Relaxed crystal structures

RaNbO3 (P63/mmc), relaxed in r2SCAN:
{"group": "P6_3/mmc", "cell": {"a": 6.409, "c": 10.257}, "sites": [["Ra", "2a", 0, 0, 0], ["Ra", "2c", "1/3", "2/3", 0.25], ["Nb", "4f", "1/3", "2/3", 0.6046], ["O", "6g", 0.5, 0, 0], ["O", "6h", 0.5472, 0.0944, 0.25]]}

RaNbO3 (Pm-3m), relaxed in HSE06:
{"group": "Pm-3m", "cell": {"a": 4.122}, "sites": [["Ra", "1a", 0, 0, 0], ["Nb", "1b", 0.5, 0.5, 0.5], ["O", "3c", 0, 0.5, 0.5]]}

RaNbO3 (P63/mmc), relaxed in HSE06:
{"group": "P6_3/mmc", "cell": {"a": 6.053, "c": 9.444}, "sites": [["Ra", "2a", 0, 0, 0], ["Ra", "2c", "1/3", "2/3", 0.25], ["Nb", "4f", "1/3", "2/3", 0.6196], ["O", "6g", 0.5, 0, 0], ["O", "6h", 0.8224, 0.6448, 0.25]]}
